Relaxed surfaces of Nb4GaSnC2 (P-6m2)

Miller indices refer to the conventional cell with roughly a = 3.2 Å, c = 13.6 Å. A slab's termination, or an adsorbate's site, needn't be the most stable one. Unless it was free, the lattice is the bulk crystal's, which may come from another functional.

A (0001) slab with Sn beyond the crystal's formula (C2GaNb4Sn2), relaxed in r2SCAN:
9
Lattice="3.198 0 0 -1.599 2.7695 0 0 0 28.4601" pbc="T T F"
Sn 0 1.846 7.198
Nb 0 0 9.715
C 1.599 0.923 10.888
Nb 0 1.846 12.093
Ga 0 0 14.23
Nb 0 1.846 16.367
C 1.599 0.923 17.572
Nb 0 0 18.745
Sn 0 1.846 21.262
